Relaxed structures from a DFT study of HF adsorbed on amorphous InGaZnO4 with 6.9 OH per nm²

They can include metastable forms and reference structures, such as a clean host or a free molecule. Learned potentials proposed many of the starting structures, and made any amorphous part.

A slab (FGa12H15In12O55Zn12), relaxed in r2SCAN+rVV10 with the first 49 atoms held:
107
Lattice="10.829 0 0 0.3179 10.7511 0 0 0 29" pbc="T T F"
H 6.159 1.301 5.038
H 9.985 6.903 5
O 6.706 1.677 5.732
H 1.831 8.44 5.737
O 10.09 6.826 5.95
H 6.772 5.285 6.134
O 8.868 9.608 6.05
O 2.513 8.651 6.381
H 3.297 10.146 6.561
Zn 3.717 7.121 6.902
Zn 6.086 3.032 7.03
O 6.423 4.947 6.963
O 2.601 5.678 7.016
In 7.698 0.346 7.124
Zn 0.766 6.134 7.088
Ga 9.493 8.29 7.071
O 3.888 10.652 7.162
O 5.386 7.717 7.442
O 4.489 2.702 8.114
O 0.259 7.92 8.051
O 1.716 3.176 8.243
Zn 1.709 9.127 8.236
Ga 4.83 9.322 8.173
O 7.258 2.042 8.269
In 2.622 1.39 8.402
H 9.552 5.044 8.396
O 10.501 5.272 8.447
O 8.415 7.617 8.45
O 6.345 10.305 8.376
In 3.377 4.463 8.578
In 6.727 6.307 8.645
O 9.246 10.389 8.787
O 0.994 0.127 8.881
O 3.435 8.629 9.243
In 5.629 1.426 9.6
O 8.09 4.944 9.619
O 4.987 5.459 9.582
Ga 10.218 0.599 9.681
O 9.913 2.411 9.734
Zn 8.079 2.971 9.749
In 10.23 7.105 9.838
In 7.68 9.351 9.783
In 0.573 3.853 9.89
O 3.678 0.929 10.12
O 2.184 5.177 10.183
Zn 4.381 7.154 10.381
O 6.287 7.765 10.385
O 6.467 2.804 10.964
Zn 2.419 8.977 10.968
O 0.571 8.502 10.874
O 6.572 0.068 10.989
O 1.556 2.372 11.113
O 10.394 5.541 11.217
Zn 5.633 4.541 11.301
Ga 8.675 4.969 11.43
O 8.768 8.313 11.418
O 9.955 0.334 11.516
Ga 2.924 1.226 11.89
O 3.279 7.308 11.896
Ga 7.125 7.526 12.074
Ga 10.272 9.328 12.058
O 8.93 3.288 12.179
O 7.191 5.703 12.236
In 2.308 5.401 12.279
O 3.089 10.107 12.322
In 10.761 2.165 12.414
In 6.431 1.259 12.611
O 4.226 4.575 12.636
O 4.417 1.758 12.942
Zn 4.09 8.58 13.136
O 5.99 8.454 13.189
O 1.598 1.296 13.427
O 0.958 4.029 13.534
O 10.806 9.596 13.803
Ga 4.768 3.39 13.937
O 1.308 6.558 13.853
O 6.632 2.871 14.016
Ga 8.406 3.269 13.969
O 7.389 0.029 14.084
Zn 1.896 10.262 14.139
H 1.864 7.235 14.297
O 8.4 7.887 14.295
O 9.756 2.059 14.43
Ga 7.056 9.15 14.511
O 9.115 4.84 14.562
Zn 9.218 0.268 14.696
O 2.884 8.642 14.719
Ga 0.218 5.29 14.757
In 1.46 2.488 15.089
Zn 10.324 8.376 15.189
O 3.526 2.999 15.33
F 5.244 4.875 15.255
Ga 8.489 6.367 15.303
H 3.298 8.703 15.585
H 6.141 5.57 15.79
O 10.235 6.646 15.927
O 1.363 0.588 15.996
H 3.647 3.712 15.969
O 6.277 8.795 16.137
O 0.899 4.213 16.209
O 6.906 6.207 16.276
O 9.919 9.969 16.316
H 6.53 7.119 16.395
H 0.571 0.326 16.484
H 6.073 9.547 16.697
H 0.369 4.24 17.01
H 9.255 9.876 17.004

A slab (FGa12H15In12O55Zn12), relaxed in r2SCAN+rVV10 with the first 49 atoms held:
107
Lattice="10.829 0 0 0.3179 10.7511 0 0 0 29" pbc="T T F"
H 6.159 1.301 5.038
H 9.985 6.903 5
O 6.706 1.677 5.732
H 1.831 8.44 5.737
O 10.09 6.826 5.95
H 6.772 5.285 6.134
O 8.868 9.608 6.05
O 2.513 8.651 6.381
H 3.297 10.146 6.561
Zn 3.717 7.121 6.902
Zn 6.086 3.032 7.03
O 6.423 4.947 6.963
O 2.601 5.678 7.016
In 7.698 0.346 7.124
Zn 0.766 6.134 7.088
Ga 9.493 8.29 7.071
O 3.888 10.652 7.162
O 5.386 7.717 7.442
O 4.489 2.702 8.114
O 0.259 7.92 8.051
O 1.716 3.176 8.243
Zn 1.709 9.127 8.236
Ga 4.83 9.322 8.173
O 7.258 2.042 8.269
In 2.622 1.39 8.402
H 9.552 5.044 8.396
O 10.501 5.272 8.447
O 8.415 7.617 8.45
O 6.345 10.305 8.376
In 3.377 4.463 8.578
In 6.727 6.307 8.645
O 9.246 10.389 8.787
O 0.994 0.127 8.881
O 3.435 8.629 9.243
In 5.629 1.426 9.6
O 8.09 4.944 9.619
O 4.987 5.459 9.582
Ga 10.218 0.599 9.681
O 9.913 2.411 9.734
Zn 8.079 2.971 9.749
In 10.23 7.105 9.838
In 7.68 9.351 9.783
In 0.573 3.853 9.89
O 3.678 0.929 10.12
O 2.184 5.177 10.183
Zn 4.381 7.154 10.381
O 6.287 7.765 10.385
O 6.467 2.804 10.964
Zn 2.419 8.977 10.968
O 0.562 8.499 10.894
O 6.595 0.08 10.977
O 1.538 2.353 11.101
O 10.383 5.52 11.204
Zn 5.684 4.577 11.296
O 9.964 0.336 11.524
Ga 8.676 4.934 11.477
O 8.763 8.316 11.485
Ga 2.901 1.189 11.865
O 3.322 7.325 11.907
Ga 7.101 7.533 12.053
Ga 10.284 9.338 12.103
O 7.179 5.716 12.214
O 8.878 3.266 12.279
In 2.338 5.428 12.266
O 3.072 10.099 12.316
In 10.744 2.189 12.423
In 6.601 1.312 12.582
O 4.275 4.608 12.662
O 4.469 1.633 12.868
Zn 4.132 8.624 13.149
O 6.047 8.426 13.236
O 1.625 1.319 13.425
O 1.009 4.079 13.489
Ga 4.728 3.22 13.752
O 1.38 6.617 13.806
O 10.799 9.601 13.858
O 7.488 0.053 14.033
O 6.6 2.984 13.967
Ga 8.431 3.365 14.171
Zn 1.919 10.283 14.177
H 1.907 7.297 14.276
O 9.176 5.064 14.377
O 9.845 2.135 14.464
Ga 6.932 9.294 14.613
Zn 9.267 0.341 14.738
Ga 0.267 5.381 14.687
O 2.952 8.694 14.74
O 8.262 8.077 14.981
In 1.449 2.539 15.066
O 3.59 3.183 15.252
Zn 10.302 8.505 15.384
Ga 8.609 6.395 15.528
H 3.515 8.879 15.506
H 3.565 4.012 15.742
O 5.631 9.506 15.865
O 1.471 0.666 16.004
O 10.398 6.7 15.95
O 0.972 4.293 16.144
H 5.551 10.416 16.165
F 8.048 3.329 16.256
O 10.077 10.172 16.414
H 0.688 0.408 16.515
H 7.686 4.29 16.541
O 7.495 5.554 16.745
H 6.599 5.888 16.835
H 0.474 4.348 16.965
H 9.423 10.139 17.117

A slab (FGa12H15In12O55Zn12), relaxed in r2SCAN+rVV10 with the first 49 atoms held:
107
Lattice="10.829 0 0 0.3179 10.7511 0 0 0 29" pbc="T T F"
H 6.159 1.301 5.038
H 9.985 6.903 5
O 6.706 1.677 5.732
H 1.831 8.44 5.737
O 10.09 6.826 5.95
H 6.772 5.285 6.134
O 8.868 9.608 6.05
O 2.513 8.651 6.381
H 3.297 10.146 6.561
Zn 3.717 7.121 6.902
Zn 6.086 3.032 7.03
O 6.423 4.947 6.963
O 2.601 5.678 7.016
In 7.698 0.346 7.124
Zn 0.766 6.134 7.088
Ga 9.493 8.29 7.071
O 3.888 10.652 7.162
O 5.386 7.717 7.442
O 4.489 2.702 8.114
O 0.259 7.92 8.051
O 1.716 3.176 8.243
Zn 1.709 9.127 8.236
Ga 4.83 9.322 8.173
O 7.258 2.042 8.269
In 2.622 1.39 8.402
H 9.552 5.044 8.396
O 10.501 5.272 8.447
O 8.415 7.617 8.45
O 6.345 10.305 8.376
In 3.377 4.463 8.578
In 6.727 6.307 8.645
O 9.246 10.389 8.787
O 0.994 0.127 8.881
O 3.435 8.629 9.243
In 5.629 1.426 9.6
O 8.09 4.944 9.619
O 4.987 5.459 9.582
Ga 10.218 0.599 9.681
O 9.913 2.411 9.734
Zn 8.079 2.971 9.749
In 10.23 7.105 9.838
In 7.68 9.351 9.783
In 0.573 3.853 9.89
O 3.678 0.929 10.12
O 2.184 5.177 10.183
Zn 4.381 7.154 10.381
O 6.287 7.765 10.385
O 6.467 2.804 10.964
Zn 2.419 8.977 10.968
O 0.562 8.514 10.877
O 6.584 0.082 10.969
O 1.542 2.365 11.207
O 10.408 5.535 11.209
Zn 5.685 4.585 11.282
Ga 8.682 4.982 11.439
O 8.762 8.314 11.412
O 9.985 0.355 11.524
Ga 2.914 1.224 11.85
O 3.281 7.333 11.899
Ga 7.12 7.562 12.114
Ga 10.236 9.34 12.052
O 8.915 3.296 12.181
O 7.182 5.727 12.207
In 2.282 5.439 12.279
O 3.042 10.148 12.29
In 10.756 2.179 12.528
In 6.509 1.261 12.6
O 4.253 4.64 12.634
O 4.418 1.697 12.887
O 5.969 8.539 13.16
Zn 4.079 8.572 13.186
O 0.978 4.068 13.548
O 1.561 1.294 13.652
Ga 4.749 3.298 13.753
O 1.256 6.622 13.791
O 10.754 9.614 13.793
Zn 1.833 10.168 13.903
O 7.395 0.039 14.048
O 6.588 2.956 13.988
Ga 8.379 3.368 13.982
H 1.799 7.281 14.275
O 8.332 7.928 14.337
O 9.681 2.122 14.458
O 9.103 4.958 14.472
Ga 6.988 9.186 14.579
Zn 9.17 0.325 14.74
Ga 0.162 5.388 14.739
O 2.82 8.685 14.696
In 1.603 2.676 15.161
Zn 10.228 8.434 15.225
O 3.692 3.267 15.289
Ga 8.399 6.4 15.408
H 3.212 9.033 15.519
H 3.873 3.953 15.94
O 10.202 6.701 15.923
O 0.979 4.413 16.176
O 6.225 8.984 16.192
O 10.044 10.081 16.317
O 6.934 6.053 16.356
H 5.534 9.621 16.42
H 6.482 6.892 16.54
F 3.674 10.454 16.508
H 2.547 0.394 16.628
O 1.56 1.239 16.684
H 0.727 0.751 16.756
H 0.562 4.478 17.039
H 9.449 10.04 17.071

A slab (FGa12H15In12O55Zn12), relaxed in r2SCAN+rVV10 with the first 49 atoms held:
107
Lattice="10.829 0 0 0.3179 10.7511 0 0 0 29" pbc="T T F"
H 6.159 1.301 5.038
H 9.985 6.903 5
O 6.706 1.677 5.732
H 1.831 8.44 5.737
O 10.09 6.826 5.95
H 6.772 5.285 6.134
O 8.868 9.608 6.05
O 2.513 8.651 6.381
H 3.297 10.146 6.561
Zn 3.717 7.121 6.902
Zn 6.086 3.032 7.03
O 6.423 4.947 6.963
O 2.601 5.678 7.016
In 7.698 0.346 7.124
Zn 0.766 6.134 7.088
Ga 9.493 8.29 7.071
O 3.888 10.652 7.162
O 5.386 7.717 7.442
O 4.489 2.702 8.114
O 0.259 7.92 8.051
O 1.716 3.176 8.243
Zn 1.709 9.127 8.236
Ga 4.83 9.322 8.173
O 7.258 2.042 8.269
In 2.622 1.39 8.402
H 9.552 5.044 8.396
O 10.501 5.272 8.447
O 8.415 7.617 8.45
O 6.345 10.305 8.376
In 3.377 4.463 8.578
In 6.727 6.307 8.645
O 9.246 10.389 8.787
O 0.994 0.127 8.881
O 3.435 8.629 9.243
In 5.629 1.426 9.6
O 8.09 4.944 9.619
O 4.987 5.459 9.582
Ga 10.218 0.599 9.681
O 9.913 2.411 9.734
Zn 8.079 2.971 9.749
In 10.23 7.105 9.838
In 7.68 9.351 9.783
In 0.573 3.853 9.89
O 3.678 0.929 10.12
O 2.184 5.177 10.183
Zn 4.381 7.154 10.381
O 6.287 7.765 10.385
O 6.467 2.804 10.964
Zn 2.419 8.977 10.968
O 0.569 8.498 10.905
O 6.607 0.109 10.953
O 10.403 5.518 11.203
O 1.532 2.362 11.268
Zn 5.684 4.602 11.286
Ga 8.675 4.973 11.432
O 8.79 8.313 11.358
O 10.002 0.334 11.534
Ga 2.914 1.216 11.839
O 3.278 7.345 11.876
Ga 10.246 9.311 12.101
O 8.907 3.295 12.215
O 7.162 5.703 12.184
Ga 7.171 7.559 12.171
In 2.28 5.46 12.252
O 2.926 10.184 12.332
In 6.512 1.319 12.564
In 10.726 2.132 12.556
O 4.232 4.64 12.639
O 4.402 1.692 12.901
O 5.926 8.689 13.023
Zn 4.078 8.642 13.092
O 0.936 4.134 13.527
O 1.249 6.684 13.68
O 1.511 1.311 13.806
Ga 4.722 3.299 13.757
O 10.673 9.633 13.866
O 7.362 0.116 14.001
O 6.567 3.007 14.006
Ga 8.368 3.424 14.01
O 8.125 7.824 13.981
Zn 1.774 10.164 14.043
H 1.813 7.353 14.136
Ga 6.999 9.235 14.417
O 9.649 2.159 14.518
O 9.114 5.013 14.513
O 2.878 8.587 14.606
Zn 9.129 0.34 14.734
Ga 10.98 5.527 14.663
In 1.517 2.832 15.125
O 3.647 3.267 15.311
Ga 8.44 6.566 15.291
H 3.159 8.653 15.522
Zn 10.58 8.727 15.682
O 10.219 6.902 15.801
H 3.81 4.005 15.911
O 1.006 4.606 16.144
O 6.456 9.115 16.152
F 1.283 9.941 16.184
O 7.104 6.258 16.437
O 9.393 10.099 16.415
H 6.071 9.933 16.479
H 0.897 0.601 16.64
H 6.659 7.094 16.634
H 8.499 9.817 16.655
O 0.838 1.597 16.842
H 10.72 1.75 16.96
H 0.578 4.72 16.997

A slab (FGa12H15In12O55Zn12), relaxed in r2SCAN+rVV10 with the first 49 atoms held:
107
Lattice="10.829 0 0 0.3179 10.7511 0 0 0 29" pbc="T T F"
H 6.159 1.301 5.038
H 9.985 6.903 5
O 6.706 1.677 5.732
H 1.831 8.44 5.737
O 10.09 6.826 5.95
H 6.772 5.285 6.134
O 8.868 9.608 6.05
O 2.513 8.651 6.381
H 3.297 10.146 6.561
Zn 3.717 7.121 6.902
Zn 6.086 3.032 7.03
O 6.423 4.947 6.963
O 2.601 5.678 7.016
In 7.698 0.346 7.124
Zn 0.766 6.134 7.088
Ga 9.493 8.29 7.071
O 3.888 10.652 7.162
O 5.386 7.717 7.442
O 4.489 2.702 8.114
O 0.259 7.92 8.051
O 1.716 3.176 8.243
Zn 1.709 9.127 8.236
Ga 4.83 9.322 8.173
O 7.258 2.042 8.269
In 2.622 1.39 8.402
H 9.552 5.044 8.396
O 10.501 5.272 8.447
O 8.415 7.617 8.45
O 6.345 10.305 8.376
In 3.377 4.463 8.578
In 6.727 6.307 8.645
O 9.246 10.389 8.787
O 0.994 0.127 8.881
O 3.435 8.629 9.243
In 5.629 1.426 9.6
O 8.09 4.944 9.619
O 4.987 5.459 9.582
Ga 10.218 0.599 9.681
O 9.913 2.411 9.734
Zn 8.079 2.971 9.749
In 10.23 7.105 9.838
In 7.68 9.351 9.783
In 0.573 3.853 9.89
O 3.678 0.929 10.12
O 2.184 5.177 10.183
Zn 4.381 7.154 10.381
O 6.287 7.765 10.385
O 6.467 2.804 10.964
Zn 2.419 8.977 10.968
O 0.559 8.51 10.886
O 6.593 0.08 10.97
O 1.533 2.356 11.141
O 10.4 5.538 11.207
Zn 5.664 4.567 11.302
Ga 8.678 4.982 11.438
O 9.961 0.339 11.523
O 8.76 8.31 11.471
Ga 2.899 1.204 11.86
O 3.305 7.329 11.904
Ga 7.096 7.54 12.068
Ga 10.269 9.335 12.095
O 8.903 3.303 12.191
O 7.175 5.716 12.207
In 2.305 5.445 12.278
O 3.046 10.119 12.316
In 10.734 2.174 12.456
In 6.547 1.266 12.6
O 4.248 4.603 12.675
O 4.453 1.663 12.857
O 6.018 8.463 13.194
Zn 4.112 8.605 13.167
O 1.585 1.317 13.497
O 0.99 4.092 13.512
Ga 4.74 3.247 13.78
O 1.299 6.63 13.797
O 10.784 9.61 13.844
O 6.607 2.95 14.003
Ga 8.4 3.402 14.005
O 7.419 0.032 14.065
Zn 1.889 10.244 14.08
H 1.84 7.287 14.283
O 9.719 2.138 14.44
O 9.117 5.021 14.454
Ga 6.896 9.244 14.638
Zn 9.204 0.332 14.738
Ga 0.19 5.398 14.725
O 2.91 8.711 14.737
O 8.269 8.039 14.838
In 1.568 2.648 15.055
O 3.678 3.123 15.31
Zn 10.232 8.482 15.343
H 3.502 8.858 15.492
Ga 8.483 6.37 15.595
H 4.018 2.437 15.92
O 5.59 9.321 15.884
O 10.311 6.699 15.96
O 0.876 4.285 16.142
O 1.592 0.803 16.152
H 5.373 10.195 16.235
O 10.125 10.178 16.379
H 2.844 0.747 16.643
O 7.218 5.68 16.643
H 0.825 0.491 16.656
F 3.862 0.875 16.824
H 6.565 6.333 16.912
H 0.509 4.378 17.023
H 9.525 10.162 17.13
